Relaxed surfaces of PbCa2O4 (Pbam)

Miller indices refer to the conventional cell with roughly a = 5.8 Å, b = 9.7 Å, c = 3.4 Å. A slab's termination, or an adsorbate's site, needn't be the most stable one. Unless it was free, the lattice is the bulk crystal's, which may come from another functional.

A (111) slab (16 Ca, 32 O and 8 Pb atoms), relaxed in r2SCAN:
56
Lattice="6.7454 0 0 1.7012 10.2071 0 0 0 25.3489" pbc="T T F"
O 1.66 2.634 7.604
O 4.676 4.215 7.823
Ca 2.869 7.895 7.903
O 2.063 9.967 7.966
Ca 6.185 2.57 8.123
O 7.423 7.419 8.299
Pb 2.683 4.148 8.519
Pb 6.862 9.425 8.627
O 4.379 1.132 8.684
Ca 5.599 6.036 8.802
O 4.766 8.616 8.932
Ca 2.066 0.856 9.016
O 3.184 6.093 9.318
O 7.309 4.622 9.429
O 6.841 1.704 10.284
O 2.928 3.225 10.482
Ca 1.287 6.813 10.59
O 7.114 9.139 10.763
Ca 4.557 1.698 10.984
O 5.722 6.523 11.124
Pb 0.812 3.439 11.264
Pb 5.028 8.516 11.266
O 2.638 0.295 11.367
Ca 3.822 5.203 11.595
O 3.003 7.824 11.853
Ca 2.058 10.203 11.947
O 5.511 3.697 12.182
O 1.534 5.178 12.269
O 5.152 0.826 13.08
O 1.175 2.307 13.167
Ca 6.329 6.008 13.402
O 5.385 8.387 13.496
Ca 2.864 0.801 13.754
O 4.048 5.708 13.982
Pb 5.874 2.565 14.085
Pb 3.359 7.695 14.083
O 2.665 9.687 14.225
Ca 2.129 4.306 14.365
O 1.273 7.072 14.586
Ca 7.101 9.397 14.759
O 3.758 2.778 14.867
O 6.591 4.3 15.065
O 6.122 1.382 15.92
O 5.204 10.118 16.031
Ca 4.62 5.147 16.333
O 3.621 7.594 16.417
Ca 2.788 10.175 16.547
O 2.307 4.871 16.665
Pb 1.526 6.786 16.722
Pb 4.003 1.855 16.83
O 7.71 8.792 17.05
Ca 7.247 3.433 17.226
O 6.324 6.243 17.383
Ca 5.518 8.315 17.446
O 2.01 1.788 17.526
O 5.026 3.369 17.745

A (101) slab (16 Ca, 32 O and 8 Pb atoms), relaxed in r2SCAN:
56
Lattice="6.7454 0 0 0 9.7777 0 0 0 26.7975" pbc="T T F"
O 0.447 0.378 7.759
O 4.171 1.836 7.942
Ca 1.193 8.168 8.184
Pb 5.171 0.112 8.369
Ca 1.947 1.896 8.406
O 5.727 7.852 8.67
O 2.877 4.554 9.036
O 3.102 9.04 9.004
O 0.146 2.995 9.397
Ca 3.893 6.671 9.535
Ca 4.584 3.183 9.787
Pb 0.966 4.828 9.914
O 1.5 6.873 10.097
O 5.406 0.427 10.524
O 5.608 5.43 10.513
O 2.609 1.913 10.715
Ca 6.32 7.961 11.038
Pb 3.324 9.737 11.152
Ca 0.32 1.734 11.399
O 4.034 7.776 11.643
O 1.229 4.46 12.023
O 1.294 9.251 11.957
O 5.161 2.951 12.203
Ca 2.131 6.681 12.499
Pb 5.842 4.892 12.688
Ca 2.886 3.073 12.838
O 6.57 6.838 13.119
O 3.687 0.484 13.322
O 3.82 5.373 13.475
O 0.938 1.949 13.679
Ca 4.621 7.962 13.959
Pb 1.665 0.003 14.109
Ca 5.376 1.792 14.298
O 2.346 7.839 14.594
O 6.213 4.362 14.841
O 6.278 9.349 14.775
O 3.473 2.887 15.155
Ca 0.441 6.623 15.399
Pb 4.183 4.848 15.645
Ca 1.187 3.072 15.76
O 4.898 6.801 16.083
O 1.899 0.541 16.284
O 2.101 5.316 16.274
O 6.007 1.984 16.701
Pb 6.541 9.717 16.883
Ca 2.923 8.072 17.011
Ca 3.614 1.783 17.262
O 0.615 7.884 17.401
O 4.405 4.151 17.793
O 4.63 9.443 17.761
O 1.78 2.963 18.127
Pb 2.336 5.001 18.429
Ca 5.56 6.785 18.391
Ca 6.314 3.279 18.614
O 3.336 6.725 18.856
O 0.315 5.267 19.039

A (010) slab (8 Ca, 16 O and 4 Pb atoms), relaxed in r2SCAN:
28
Lattice="3.3875 0 0 0 5.8331 0 0 0 33.6093" pbc="T T F"
O 0 1.832 7.614
Ca 1.694 0.534 7.937
O 1.694 4.373 9
Pb 0 2.945 9.41
O 1.694 1.572 10.034
Ca 1.694 5.41 11.3
O 0 3.75 11.385
O 0 0.823 12.415
Ca 1.694 2.494 12.538
O 1.694 4.439 13.868
Pb 0 0.006 14.37
O 1.694 1.395 14.836
Ca 1.694 3.332 16.125
O 0 5.008 16.322
O 0 2.091 17.287
Ca 1.694 0.416 17.485
O 1.694 4.312 18.773
Pb 0 2.923 19.239
O 1.694 1.523 19.742
Ca 1.694 5.411 21.071
O 0 3.74 21.194
O 0 0.834 22.225
Ca 1.694 2.493 22.309
O 1.694 4.488 23.575
Pb 0 0.029 24.199
O 1.694 1.456 24.609
Ca 1.694 3.45 25.672
O 0 4.749 25.996

A (011) slab (16 Ca, 32 O and 8 Pb atoms), relaxed in r2SCAN:
56
Lattice="5.8331 0 0 0 10.3479 0 0 0 27.507" pbc="T T F"
O 0.798 7.463 7.543
Ca 0.476 2.651 7.782
O 4.544 3.75 8.213
Pb 0.071 9.162 8.324
O 1.532 4.625 8.427
O 5.161 0.675 8.581
Ca 5.453 5.721 8.767
O 2.006 1.696 9.157
Ca 2.421 6.921 9.223
O 4.386 8.187 9.483
Pb 2.97 3.559 9.62
O 1.421 9.085 9.988
Ca 3.317 0.099 10.192
O 3.727 5.425 10.44
Ca 0.436 1.327 10.821
O 0.785 6.312 10.758
O 4.295 2.477 11.144
Pb 5.783 8.107 11.447
O 1.52 3.432 11.512
Ca 5.396 4.611 11.922
O 4.964 9.978 11.919
O 2.071 0.538 12.288
Ca 2.484 5.873 12.392
Pb 2.892 2.412 12.88
O 4.382 7.164 12.851
O 1.345 8.054 13.166
Ca 3.302 9.278 13.512
O 3.725 4.237 13.588
O 0.808 5.186 13.919
Ca 0.385 0.145 13.995
O 4.262 1.368 14.341
Pb 5.808 7.011 14.627
O 1.465 2.259 14.656
Ca 5.401 3.55 15.115
O 4.987 8.885 15.219
Ca 2.48 4.812 15.585
O 2.048 9.792 15.588
O 4.436 5.991 15.995
Pb 2.867 1.315 16.06
O 1.379 6.946 16.363
O 3.701 3.11 16.749
Ca 3.352 8.096 16.686
O 0.81 3.997 17.067
Ca 0.4 9.324 17.315
O 4.337 0.338 17.519
Pb 0.054 5.863 17.887
O 1.469 1.236 18.024
Ca 5.337 2.501 18.284
O 4.923 7.726 18.35
Ca 2.536 3.702 18.74
O 2.244 8.748 18.926
O 4.448 4.798 19.08
Pb 2.988 0.261 19.183
O 1.627 5.673 19.294
Ca 3.393 6.772 19.725
O 3.714 1.959 19.964
